Relaxed structures: Pnma Ni3B(001) on P42/nmc ZrO2(101)

2 cells of Ni3B(001) on 3 of ZrO2(101), with [010] along [10-1]; the film is strained by +5.0% and −3.3% in the plane and −1.1% along its normal. The learned potential PET-MAD placed the film on the substrate, for up to three pairs of terminations. DFT then relaxed up to 6 Å on each side of the interface, with the rest of the substrate held and the rest of the film rigid, and the same atoms of each slab alone.

The interface (24 B, 72 Ni, 84 O and 42 Zr atoms), relaxed in r2SCAN+rVV10:
222
Lattice="0 6.3232 0 -10.7875 0 0 0 0 46.08" pbc="T T F"
O -9.009 5.756 6.755
O -5.413 5.756 6.755
O -1.818 5.756 6.755
O -10.786 2.259 6.971
O -7.19 2.259 6.971
O -3.594 2.259 6.971
Zr -8.994 1.315 7.585
Zr -5.399 1.315 7.585
Zr -1.803 1.315 7.585
Zr -10.769 4.576 7.701
Zr -7.173 4.576 7.701
Zr -3.577 4.576 7.701
O -8.983 3.701 8.274
O -5.387 3.701 8.274
O -1.791 3.701 8.274
O -7.2 0.112 8.533
O -3.604 0.112 8.533
O -0.009 0.112 8.533
O -8.995 1.537 9.669
O -5.399 1.537 9.669
O -1.803 1.537 9.669
O -10.783 4.298 9.937
O -7.187 4.298 9.937
O -3.591 4.298 9.937
Zr -8.988 3.415 10.53
Zr -5.392 3.415 10.53
Zr -1.796 3.415 10.53
Zr -10.786 0.289 10.584
Zr -7.19 0.289 10.584
Zr -3.594 0.289 10.584
O -8.988 5.743 11.156
O -5.393 5.743 11.156
O -1.797 5.743 11.156
O -7.193 2.171 11.435
O -3.597 2.171 11.435
O -0.001 2.171 11.435
O -8.99 3.611 12.619
O -5.394 3.611 12.619
O -1.798 3.611 12.619
O -7.192 0.022 12.914
O -3.596 0.022 12.914
O 0 0.022 12.914
Zr -7.192 2.328 13.506
Zr -3.596 2.328 13.506
Zr 0 2.328 13.506
Zr -8.99 5.489 13.506
Zr -5.394 5.489 13.506
Zr -1.798 5.489 13.506
O -8.99 1.471 14.098
O -5.394 1.471 14.098
O -1.798 1.471 14.098
O -7.192 4.206 14.393
O -3.596 4.206 14.393
O 0 4.206 14.393
O -8.99 5.655 15.577
O -5.394 5.655 15.577
O -1.798 5.655 15.577
O -7.192 2.067 15.872
O -3.596 2.067 15.872
O 0 2.067 15.872
Zr -8.99 1.211 16.464
Zr -5.394 1.211 16.464
Zr -1.798 1.211 16.464
Zr -7.192 4.372 16.464
Zr -3.596 4.372 16.464
Zr 0 4.372 16.464
O -8.99 3.516 17.056
O -5.394 3.516 17.056
O -1.798 3.516 17.056
O -7.192 6.251 17.351
O -3.596 6.251 17.351
O 0 6.251 17.351
O -8.99 1.377 18.535
O -5.394 1.377 18.535
O -1.798 1.377 18.535
O -7.192 4.112 18.829
O -3.596 4.112 18.829
O 0 4.112 18.829
Zr -7.192 0.094 19.421
Zr -3.596 0.094 19.421
Zr 0 0.094 19.421
Zr -8.99 3.256 19.421
Zr -5.394 3.256 19.421
Zr -1.798 3.256 19.421
O -8.99 5.561 20.013
O -5.394 5.561 20.013
O -1.798 5.561 20.013
O -7.192 1.973 20.308
O -3.596 1.973 20.308
O 0 1.973 20.308
O -5.38 3.397 21.498
O -1.817 3.43 21.491
O -9.029 3.463 21.489
O -7.139 6.128 21.776
O -0.05 6.14 21.774
O -3.587 6.172 21.818
Zr -5.381 5.265 22.344
Zr -7.201 2.108 22.39
Zr -3.574 2.113 22.381
Zr -10.726 2.161 22.356
Zr -1.798 5.287 22.405
Zr -8.993 5.364 22.394
O -8.983 1.201 22.666
O -1.752 1.336 23.028
O -5.373 1.309 23.052
O -7.25 4.005 23.252
O -3.582 3.964 23.293
O -0.039 4.069 23.265
O -5.418 5.405 24.384
O -8.985 5.528 24.509
O -1.954 5.544 24.515
O -7.313 1.758 24.655
O -10.595 1.871 24.674
O -3.544 1.789 24.847
Zr -5.42 0.969 25.282
Zr -1.631 1.134 25.254
Zr -10.681 4.198 25.297
Zr -7.191 4.215 25.272
Zr -3.578 4.164 25.339
Zr -8.895 1.015 25.76
O -5.46 3.19 25.789
O -1.706 3.347 25.826
O -8.936 3.293 25.96
O -7.127 6.057 26.236
O -0.002 6.125 26.238
O -4.058 5.875 26.428
Ni -5.829 2.785 27.654
Ni -0.593 0.811 27.8
Ni -1.074 3.185 27.764
Ni -6.568 0.458 27.922
Ni -9.313 3.065 27.944
Ni -4.875 4.898 27.876
Ni -10.32 5.149 27.886
B -2.264 1.675 27.983
B -7.616 2.172 28.092
Ni -3.759 0.562 28.247
Ni -8.903 0.764 28.655
Ni -3.474 2.988 28.655
Ni -7.294 4.616 28.816
Ni -1.846 5.109 28.961
B -5.069 1.739 29.136
B -10.478 1.949 29.129
B -9.159 4.982 29.42
B -3.79 5 29.483
Ni -1.584 1.826 29.851
Ni -6.939 1.864 29.882
Ni -10.728 3.798 29.9
Ni -5.346 3.76 29.958
Ni -10.719 6.229 30.015
Ni -5.43 6.163 29.962
Ni -8.272 3.738 30.799
Ni -2.798 3.804 30.828
Ni -8.147 6.154 30.758
Ni -2.872 6.242 30.791
Ni -9.788 1.819 31.023
Ni -4.401 1.822 31.009
B -6.586 4.921 31.137
B -1.19 5.018 31.097
B -7.875 1.802 31.704
B -2.48 1.841 31.701
Ni -10.091 4.983 32.015
Ni -4.696 4.978 32.007
Ni -6.285 0.606 32.094
Ni -0.918 0.617 32.079
Ni -6.304 3.029 32.073
Ni -0.874 3.04 32.064
Ni -8.941 0.622 32.965
Ni -3.547 0.622 32.965
Ni -8.94 3.017 32.963
Ni -3.546 3.017 32.963
Ni -7.378 4.981 33.059
Ni -1.984 4.981 33.059
B -10.543 1.819 33.318
B -5.149 1.819 33.318
B -9.264 4.98 33.859
B -3.871 4.98 33.859
Ni -7.036 1.819 34.12
Ni -1.642 1.819 34.12
Ni -5.474 3.782 34.215
Ni -0.081 3.782 34.215
Ni -5.475 6.178 34.214
Ni -0.081 6.178 34.214
Ni -8.139 3.773 35.105
Ni -2.745 3.773 35.105
Ni -8.139 6.188 35.105
Ni -2.745 6.188 35.105
Ni -9.714 1.82 35.151
Ni -4.32 1.82 35.151
B -6.549 4.981 35.474
B -1.155 4.981 35.474
B -7.832 1.819 36.03
B -2.438 1.819 36.03
Ni -10.042 4.981 36.192
Ni -4.648 4.981 36.192
Ni -6.199 0.612 36.365
Ni -0.805 0.612 36.365
Ni -6.202 3.028 36.369
Ni -0.809 3.028 36.369
Ni -9.058 0.611 37.192
Ni -3.664 0.611 37.192
Ni -9.056 3.03 37.192
Ni -3.662 3.03 37.192
Ni -7.389 4.984 37.318
Ni -1.995 4.984 37.318
B -10.658 1.82 37.726
B -5.265 1.82 37.726
B -9.338 4.979 38.095
B -3.944 4.979 38.095
Ni -7.194 1.815 38.268
Ni -1.801 1.815 38.268
Ni -5.489 3.758 38.643
Ni -0.095 3.758 38.643
Ni -5.482 6.205 38.646
Ni -0.089 6.205 38.646
Ni -9.525 1.822 39.295
Ni -4.131 1.822 39.295
Ni -8.224 3.779 39.287
Ni -2.831 3.779 39.287
Ni -8.237 6.18 39.29
Ni -2.843 6.18 39.29
B -6.758 4.988 39.365
B -1.364 4.988 39.365

The strained slab of Pnma Ni3B(001) alone (24 B and 72 Ni atoms), relaxed in r2SCAN+rVV10:
96
Lattice="0 6.3232 0 -10.7875 0 0 0 0 25.6" pbc="T T F"
B -7.657 1.814 7.023
B -2.263 1.814 7.023
Ni -6.198 0.6 7.09
Ni -0.804 0.6 7.09
Ni -6.198 3.027 7.09
Ni -0.804 3.027 7.09
Ni -10.272 4.975 7.103
Ni -4.878 4.975 7.103
Ni -8.921 0.593 7.757
Ni -3.527 0.593 7.757
Ni -8.921 3.035 7.756
Ni -3.528 3.035 7.756
Ni -7.21 4.975 8.113
Ni -1.817 4.975 8.113
B -10.479 1.813 8.245
B -5.085 1.813 8.245
B -9.143 4.975 8.669
B -3.749 4.975 8.669
Ni -7.032 1.813 9.078
Ni -1.639 1.813 9.078
Ni -10.756 3.769 9.194
Ni -5.362 3.769 9.194
Ni -10.756 6.181 9.194
Ni -5.362 6.181 9.194
Ni -8.2 3.772 10.026
Ni -2.806 3.772 10.026
Ni -8.2 6.178 10.026
Ni -2.806 6.178 10.026
Ni -9.749 1.813 10.155
Ni -4.355 1.813 10.155
B -6.573 4.975 10.349
B -1.179 4.975 10.349
B -7.861 1.813 10.931
B -2.467 1.813 10.931
Ni -10.079 4.975 11.236
Ni -4.686 4.975 11.236
Ni -6.266 0.611 11.285
Ni -0.872 0.611 11.285
Ni -6.266 3.015 11.285
Ni -0.873 3.015 11.285
Ni -8.942 0.616 12.176
Ni -3.548 0.616 12.176
Ni -8.941 3.011 12.175
Ni -3.547 3.011 12.175
Ni -7.379 4.975 12.27
Ni -1.985 4.975 12.27
B -10.544 1.814 12.53
B -5.15 1.814 12.53
B -9.265 4.974 13.071
B -3.872 4.974 13.071
Ni -7.037 1.813 13.332
Ni -1.643 1.813 13.332
Ni -5.475 3.777 13.426
Ni -0.082 3.777 13.426
Ni -5.476 6.172 13.426
Ni -0.082 6.172 13.426
Ni -8.14 3.767 14.316
Ni -2.746 3.767 14.316
Ni -8.14 6.182 14.317
Ni -2.746 6.182 14.317
Ni -9.715 1.814 14.363
Ni -4.322 1.814 14.363
B -6.55 4.975 14.685
B -1.156 4.975 14.685
B -7.833 1.813 15.242
B -2.439 1.813 15.242
Ni -10.043 4.975 15.404
Ni -4.649 4.975 15.404
Ni -6.2 0.606 15.577
Ni -0.806 0.606 15.577
Ni -6.203 3.022 15.581
Ni -0.81 3.022 15.581
Ni -9.059 0.605 16.403
Ni -3.665 0.605 16.403
Ni -9.057 3.024 16.404
Ni -3.663 3.024 16.404
Ni -7.39 4.979 16.53
Ni -1.996 4.979 16.53
B -10.659 1.814 16.938
B -5.266 1.814 16.938
B -9.339 4.973 17.307
B -3.945 4.973 17.307
Ni -7.196 1.809 17.48
Ni -1.802 1.809 17.48
Ni -5.49 3.752 17.855
Ni -0.096 3.752 17.855
Ni -5.483 6.2 17.858
Ni -0.09 6.2 17.858
Ni -9.526 1.816 18.506
Ni -4.132 1.816 18.506
Ni -8.226 3.773 18.498
Ni -2.832 3.773 18.498
Ni -8.238 6.174 18.502
Ni -2.844 6.174 18.502
B -6.759 4.982 18.576
B -1.365 4.982 18.576

The interface (24 B, 72 Ni, 84 O and 42 Zr atoms), relaxed in r2SCAN+rVV10:
222
Lattice="0 6.3232 0 -10.7875 0 0 0 0 46.08" pbc="T T F"
O -9.009 5.756 6.661
O -5.413 5.756 6.661
O -1.818 5.756 6.661
O -10.786 2.259 6.877
O -7.19 2.259 6.877
O -3.594 2.259 6.877
Zr -8.994 1.315 7.49
Zr -5.399 1.315 7.49
Zr -1.803 1.315 7.49
Zr -10.769 4.576 7.607
Zr -7.173 4.576 7.607
Zr -3.577 4.576 7.607
O -8.983 3.701 8.179
O -5.387 3.701 8.179
O -1.791 3.701 8.179
O -7.2 0.112 8.438
O -3.604 0.112 8.438
O -0.009 0.112 8.438
O -8.995 1.537 9.575
O -5.399 1.537 9.575
O -1.803 1.537 9.575
O -10.783 4.298 9.843
O -7.187 4.298 9.843
O -3.591 4.298 9.843
Zr -8.988 3.415 10.435
Zr -5.392 3.415 10.435
Zr -1.796 3.415 10.435
Zr -10.786 0.289 10.49
Zr -7.19 0.289 10.49
Zr -3.594 0.289 10.49
O -8.988 5.743 11.062
O -5.393 5.743 11.062
O -1.797 5.743 11.062
O -7.193 2.171 11.341
O -3.597 2.171 11.341
O -0.001 2.171 11.341
O -8.99 3.611 12.525
O -5.394 3.611 12.525
O -1.798 3.611 12.525
O -7.192 0.022 12.82
O -3.596 0.022 12.82
O 0 0.022 12.82
Zr -7.192 2.328 13.412
Zr -3.596 2.328 13.412
Zr 0 2.328 13.412
Zr -8.99 5.489 13.412
Zr -5.394 5.489 13.412
Zr -1.798 5.489 13.412
O -8.99 1.471 14.004
O -5.394 1.471 14.004
O -1.798 1.471 14.004
O -7.192 4.206 14.299
O -3.596 4.206 14.299
O 0 4.206 14.299
O -8.99 5.655 15.482
O -5.394 5.655 15.482
O -1.798 5.655 15.482
O -7.192 2.067 15.777
O -3.596 2.067 15.777
O 0 2.067 15.777
Zr -8.99 1.211 16.369
Zr -5.394 1.211 16.369
Zr -1.798 1.211 16.369
Zr -7.192 4.372 16.369
Zr -3.596 4.372 16.369
Zr 0 4.372 16.369
O -8.99 3.516 16.961
O -5.394 3.516 16.961
O -1.798 3.516 16.961
O -7.192 6.251 17.256
O -3.596 6.251 17.256
O 0 6.251 17.256
O -8.99 1.377 18.44
O -5.394 1.377 18.44
O -1.798 1.377 18.44
O -7.192 4.112 18.735
O -3.596 4.112 18.735
O 0 4.112 18.735
Zr -7.192 0.094 19.327
Zr -3.596 0.094 19.327
Zr 0 0.094 19.327
Zr -8.99 3.256 19.327
Zr -5.394 3.256 19.327
Zr -1.798 3.256 19.327
O -8.99 5.561 19.919
O -5.394 5.561 19.919
O -1.798 5.561 19.919
O -7.192 1.973 20.214
O -3.596 1.973 20.214
O 0 1.973 20.214
O -9.01 3.42 21.407
O -5.373 3.422 21.396
O -1.79 3.433 21.39
O -0.004 6.129 21.679
O -7.192 6.176 21.68
O -3.596 6.16 21.703
Zr -8.985 5.31 22.248
Zr -7.203 2.139 22.295
Zr -3.588 2.123 22.296
Zr -0.016 2.138 22.268
Zr -5.397 5.303 22.258
Zr -1.802 5.307 22.324
O -1.772 1.262 22.839
O -9.022 1.267 22.873
O -5.405 1.304 22.894
O -7.167 4.045 23.127
O -3.543 4.012 23.172
O -0.074 4.008 23.204
O -8.99 5.411 24.296
O -5.361 5.495 24.313
O -7.237 1.884 24.539
O -1.823 5.537 24.465
O -3.573 1.734 24.586
O -0.006 1.844 24.709
Zr -8.979 0.967 25.224
Zr -5.456 1.081 25.244
Zr -10.77 4.174 25.245
Zr -7.159 4.214 25.174
Zr -3.651 4.277 25.216
Zr -1.797 1.107 25.302
O -5.387 3.253 25.6
O -8.945 3.256 25.846
O -1.855 3.324 25.798
O -7.175 6.141 26.005
O -10.497 5.911 26.243
O -3.945 6.059 26.337
Ni -7.858 0.566 27.644
Ni -8.162 3.044 27.609
Ni -2.545 3.048 27.631
Ni -2.727 0.582 27.656
Ni -4.21 4.936 27.919
Ni -9.691 5.272 27.871
B -6.475 1.926 28.116
B -1.106 1.728 28.167
B -2.309 4.876 28.631
B -7.741 4.975 28.563
Ni -9.968 1.69 28.758
Ni -4.606 1.861 28.764
Ni -0.603 3.719 28.83
Ni -6.192 3.781 28.828
Ni -6.054 6.203 28.916
Ni -0.87 6.179 28.924
Ni -8.904 3.78 29.73
Ni -3.474 3.724 29.795
Ni -8.777 6.191 29.832
Ni -3.468 6.183 29.831
Ni -7.306 1.829 29.878
Ni -1.894 1.835 29.943
B -5.049 4.95 30.124
B -10.441 5.01 30.107
B -9.191 1.814 30.68
B -3.811 1.8 30.706
Ni -1.56 4.931 30.916
Ni -6.95 4.971 30.922
Ni -10.764 0.598 31.034
Ni -10.762 3.005 31.043
Ni -5.413 3.013 31.021
Ni -5.396 0.617 31.056
Ni -8.079 0.626 31.944
Ni -2.688 0.6 31.937
Ni -8.098 3.024 31.907
Ni -2.707 3.002 31.948
Ni -9.668 4.975 32.015
Ni -4.286 4.961 32.024
B -6.494 1.823 32.277
B -1.096 1.809 32.257
B -7.771 4.97 32.814
B -2.377 4.97 32.814
Ni -9.999 1.808 33.075
Ni -4.605 1.808 33.075
Ni -6.168 3.771 33.169
Ni -0.774 3.771 33.169
Ni -6.168 6.168 33.169
Ni -0.774 6.168 33.169
Ni -8.866 3.772 34.058
Ni -3.472 3.772 34.058
Ni -8.865 6.168 34.057
Ni -3.472 6.168 34.057
Ni -7.303 1.808 34.152
Ni -1.91 1.808 34.152
B -10.469 4.97 34.412
B -5.075 4.97 34.412
B -9.191 1.808 34.96
B -3.797 1.808 34.96
Ni -6.972 4.969 35.208
Ni -1.578 4.969 35.208
Ni -5.403 0.602 35.282
Ni -0.009 0.602 35.282
Ni -5.403 3.012 35.282
Ni -0.009 3.012 35.282
Ni -8.09 0.599 36.19
Ni -2.696 0.599 36.19
Ni -8.09 3.014 36.19
Ni -2.697 3.014 36.19
Ni -9.648 4.969 36.31
Ni -4.254 4.969 36.31
B -6.501 1.808 36.525
B -1.107 1.808 36.525
B -7.76 4.97 37.109
B -2.366 4.97 37.109
Ni -9.974 1.809 37.256
Ni -4.581 1.809 37.256
Ni -6.157 3.755 37.398
Ni -0.763 3.755 37.398
Ni -6.153 6.184 37.399
Ni -0.76 6.184 37.399
Ni -7.314 1.807 38.442
Ni -1.92 1.807 38.442
Ni -8.819 3.749 38.397
Ni -3.425 3.749 38.397
Ni -8.824 6.19 38.394
Ni -3.43 6.19 38.394
B -10.403 4.967 38.723
B -5.009 4.967 38.723
B -9.212 1.809 39.091
B -3.818 1.809 39.091
Ni -6.901 4.972 39.28
Ni -1.507 4.972 39.28
Ni -5.399 0.621 39.454
Ni -0.005 0.621 39.454
Ni -5.401 2.996 39.454
Ni -0.007 2.996 39.454

The strained slab of Pnma Ni3B(001) alone (24 B and 72 Ni atoms), relaxed in r2SCAN+rVV10:
96
Lattice="0 6.3232 0 -10.7875 0 0 0 0 25.6" pbc="T T F"
Ni -8.108 0.63 6.949
Ni -2.716 0.629 6.946
Ni -8.109 2.99 6.949
Ni -2.715 2.989 6.947
Ni -9.622 4.971 7.141
Ni -4.228 4.969 7.139
B -6.518 1.81 7.322
B -1.125 1.809 7.321
B -2.321 4.972 7.65
B -7.714 4.973 7.654
Ni -10.017 1.81 7.989
Ni -4.622 1.811 7.988
Ni -6.157 3.749 8.023
Ni -0.763 3.749 8.022
Ni -6.153 6.195 8.022
Ni -0.762 6.194 8.022
Ni -8.847 3.755 9.02
Ni -3.453 3.755 9.019
Ni -8.849 6.188 9.02
Ni -3.454 6.188 9.017
Ni -7.271 1.809 9.158
Ni -1.878 1.81 9.157
B -10.451 4.971 9.273
B -5.056 4.971 9.273
B -9.196 1.81 9.897
B -3.801 1.81 9.896
Ni -6.941 4.972 10.108
Ni -1.548 4.972 10.108
Ni -10.783 0.604 10.227
Ni -5.387 0.603 10.227
Ni -10.783 3.017 10.226
Ni -5.387 3.017 10.226
Ni -8.093 0.604 11.139
Ni -2.7 0.604 11.138
Ni -8.093 3.016 11.14
Ni -2.7 3.016 11.139
Ni -9.685 4.971 11.206
Ni -4.29 4.971 11.206
B -6.494 1.81 11.453
B -1.1 1.81 11.454
B -7.774 4.972 12.008
B -2.38 4.972 12.008
Ni -10.002 1.81 12.268
Ni -4.608 1.81 12.268
Ni -6.171 3.773 12.362
Ni -0.777 3.773 12.362
Ni -6.171 6.17 12.362
Ni -0.777 6.17 12.362
Ni -7.307 1.81 13.345
Ni -1.913 1.81 13.345
Ni -8.869 3.774 13.252
Ni -3.476 3.774 13.252
Ni -8.869 6.17 13.25
Ni -3.475 6.17 13.25
B -10.472 4.972 13.605
B -5.078 4.972 13.605
B -9.194 1.809 14.153
B -3.8 1.809 14.153
Ni -6.975 4.971 14.401
Ni -1.581 4.971 14.401
Ni -5.406 0.604 14.475
Ni -0.012 0.604 14.475
Ni -5.406 3.014 14.475
Ni -0.012 3.014 14.475
Ni -8.093 0.601 15.383
Ni -2.699 0.601 15.383
Ni -8.094 3.016 15.383
Ni -2.7 3.016 15.383
Ni -9.651 4.971 15.503
Ni -4.258 4.971 15.503
B -6.505 1.81 15.718
B -1.111 1.81 15.718
B -7.763 4.972 16.302
B -2.37 4.972 16.302
Ni -9.978 1.811 16.449
Ni -4.584 1.811 16.449
Ni -6.16 3.757 16.592
Ni -0.766 3.757 16.592
Ni -6.157 6.186 16.592
Ni -0.763 6.186 16.592
Ni -7.317 1.809 17.635
Ni -1.924 1.809 17.635
Ni -8.822 3.751 17.59
Ni -3.428 3.751 17.59
Ni -8.827 6.192 17.587
Ni -3.433 6.192 17.587
B -10.406 4.969 17.916
B -5.013 4.969 17.916
B -9.215 1.811 18.284
B -3.822 1.811 18.284
Ni -6.904 4.974 18.473
Ni -1.51 4.974 18.473
Ni -5.402 0.623 18.647
Ni -0.009 0.623 18.647
Ni -5.404 2.998 18.647
Ni -0.01 2.998 18.647

The interface (24 B, 72 Ni, 84 O and 42 Zr atoms), relaxed in r2SCAN+rVV10:
222
Lattice="0 6.3232 0 -10.7875 0 0 0 0 46.08" pbc="T T F"
O -9.009 5.756 6.595
O -5.413 5.756 6.595
O -1.818 5.756 6.595
O -10.786 2.259 6.81
O -7.19 2.259 6.81
O -3.594 2.259 6.81
Zr -8.994 1.315 7.424
Zr -5.399 1.315 7.424
Zr -1.803 1.315 7.424
Zr -10.769 4.576 7.541
Zr -7.173 4.576 7.541
Zr -3.577 4.576 7.541
O -8.983 3.701 8.113
O -5.387 3.701 8.113
O -1.791 3.701 8.113
O -7.2 0.112 8.372
O -3.604 0.112 8.372
O -0.009 0.112 8.372
O -8.995 1.537 9.508
O -5.399 1.537 9.508
O -1.803 1.537 9.508
O -10.783 4.298 9.776
O -7.187 4.298 9.776
O -3.591 4.298 9.776
Zr -10.786 0.289 10.423
Zr -7.19 0.289 10.423
Zr -3.594 0.289 10.423
Zr -8.988 3.415 10.369
Zr -5.392 3.415 10.369
Zr -1.796 3.415 10.369
O -8.988 5.743 10.995
O -5.393 5.743 10.995
O -1.797 5.743 10.995
O -7.193 2.171 11.275
O -3.597 2.171 11.275
O -0.001 2.171 11.275
O -8.99 3.611 12.458
O -5.394 3.611 12.458
O -1.798 3.611 12.458
O -7.192 0.022 12.753
O -3.596 0.022 12.753
O 0 0.022 12.753
Zr -7.192 2.328 13.345
Zr -3.596 2.328 13.345
Zr 0 2.328 13.345
Zr -8.99 5.489 13.345
Zr -5.394 5.489 13.345
Zr -1.798 5.489 13.345
O -8.99 1.471 13.937
O -5.394 1.471 13.937
O -1.798 1.471 13.937
O -7.192 4.206 14.232
O -3.596 4.206 14.232
O 0 4.206 14.232
O -8.99 5.655 15.416
O -5.394 5.655 15.416
O -1.798 5.655 15.416
O -7.192 2.067 15.711
O -3.596 2.067 15.711
O 0 2.067 15.711
Zr -8.99 1.211 16.303
Zr -5.394 1.211 16.303
Zr -1.798 1.211 16.303
Zr -7.192 4.372 16.303
Zr -3.596 4.372 16.303
Zr 0 4.372 16.303
O -8.99 3.516 16.895
O -5.394 3.516 16.895
O -1.798 3.516 16.895
O -7.192 6.251 17.19
O -3.596 6.251 17.19
O 0 6.251 17.19
O -8.99 1.377 18.374
O -5.394 1.377 18.374
O -1.798 1.377 18.374
O -7.192 4.112 18.669
O -3.596 4.112 18.669
O 0 4.112 18.669
Zr -7.192 0.094 19.261
Zr -3.596 0.094 19.261
Zr 0 0.094 19.261
Zr -8.99 3.256 19.261
Zr -5.394 3.256 19.261
Zr -1.798 3.256 19.261
O -8.99 5.561 19.853
O -5.394 5.561 19.853
O -1.798 5.561 19.853
O -7.192 1.973 20.148
O -3.596 1.973 20.148
O 0 1.973 20.148
O -5.372 3.414 21.328
O -9.058 3.452 21.309
O -1.823 3.421 21.359
O -7.134 6.139 21.59
O -0.057 6.119 21.65
O -3.57 6.186 21.687
Zr -10.718 2.108 22.188
Zr -7.194 2.127 22.216
Zr -3.551 2.138 22.225
Zr -8.959 5.346 22.239
Zr -5.379 5.277 22.174
Zr -1.804 5.275 22.301
O -8.973 1.192 22.514
O -1.74 1.306 22.941
O -5.354 1.405 22.897
O -10.782 4.001 23.14
O -7.317 3.992 23.058
O -3.606 3.99 23.184
O -5.725 5.595 24.117
O -8.987 5.543 24.349
O -1.828 5.432 24.419
O -7.329 1.805 24.497
O -10.554 1.819 24.584
O -3.513 1.743 24.708
Zr -5.472 1.069 25.111
Zr -10.671 4.082 25.128
Zr -7.128 4.305 25.096
Zr -1.611 1.057 25.16
Zr -3.467 3.915 25.272
O -5.43 3.243 25.406
Zr -8.856 1.012 25.552
O -1.611 3.135 25.661
O -8.881 3.381 25.881
O -4.188 5.807 26.01
O -10.754 6.039 26.122
O -7.108 6.136 26.159
B -3.718 5.75 27.286
B -10.728 0.016 27.472
Ni -8.59 3.578 27.836
B -4.861 2.591 27.92
Ni -3.375 1.38 28.002
Ni -7.492 5.768 27.966
Ni -9.159 1.209 28.141
Ni -3.45 3.864 28.13
Ni -1.895 5.755 28.073
B -10.289 2.778 28.232
Ni -6.133 1.364 28.697
Ni -0.762 1.377 28.736
Ni -6.105 3.806 28.733
Ni -0.915 3.79 28.913
Ni -9.967 5.517 29.065
Ni -4.471 5.803 29.114
B -7.657 2.544 29.255
B -2.378 2.539 29.347
B -6.405 5.755 29.636
Ni -4.301 2.54 30.023
B -1.095 5.693 29.951
Ni -9.579 2.661 30.09
Ni -7.981 4.542 30.092
Ni -7.995 0.627 30.151
Ni -2.587 0.654 30.22
Ni -2.712 4.528 30.276
Ni -10.728 0.641 31.005
Ni -5.457 0.626 31.025
Ni -5.399 4.538 31
Ni -10.779 4.541 31.12
Ni -6.97 2.59 31.159
Ni -1.569 2.586 31.206
B -9.139 5.73 31.378
B -3.818 5.791 31.406
B -5.087 2.58 31.921
B -10.438 2.57 31.96
Ni -7.273 5.726 32.215
Ni -1.892 5.753 32.234
Ni -8.837 1.369 32.299
Ni -3.511 1.38 32.305
Ni -8.824 3.784 32.288
Ni -3.513 3.778 32.336
Ni -6.147 1.378 33.194
Ni -0.754 1.378 33.194
Ni -6.146 3.774 33.193
Ni -0.753 3.774 33.193
Ni -9.978 5.737 33.288
Ni -4.585 5.737 33.288
B -7.75 2.576 33.547
B -2.356 2.576 33.547
B -6.471 5.736 34.089
B -1.077 5.736 34.089
Ni -9.636 2.575 34.35
Ni -4.243 2.575 34.35
Ni -8.075 0.611 34.444
Ni -2.681 0.611 34.444
Ni -8.075 4.539 34.444
Ni -2.681 4.539 34.444
Ni -10.773 0.619 35.334
Ni -5.379 0.619 35.334
Ni -10.774 4.531 35.334
Ni -5.38 4.531 35.334
Ni -6.947 2.576 35.405
Ni -1.553 2.576 35.405
B -9.172 5.737 35.659
B -3.778 5.737 35.659
B -10.462 2.575 36.241
B -5.068 2.575 36.241
Ni -7.289 5.737 36.473
Ni -1.895 5.737 36.473
Ni -8.832 1.373 36.581
Ni -3.438 1.373 36.581
Ni -8.832 3.778 36.581
Ni -3.439 3.778 36.581
Ni -6.245 1.361 37.445
Ni -0.851 1.361 37.445
Ni -6.243 3.79 37.444
Ni -0.85 3.79 37.444
Ni -10.003 5.737 37.49
Ni -4.609 5.737 37.49
B -7.842 2.576 37.941
B -2.449 2.576 37.941
B -6.527 5.738 38.396
B -1.134 5.738 38.396
Ni -9.756 2.577 38.522
Ni -4.362 2.577 38.522
Ni -8.175 0.627 38.781
Ni -2.782 0.627 38.781
Ni -8.174 4.527 38.778
Ni -2.78 4.527 38.778
Ni -10.694 0.585 39.474
Ni -5.3 0.585 39.474
Ni -6.673 2.577 39.498
Ni -1.279 2.577 39.498
Ni -10.695 4.569 39.474
Ni -5.302 4.569 39.474
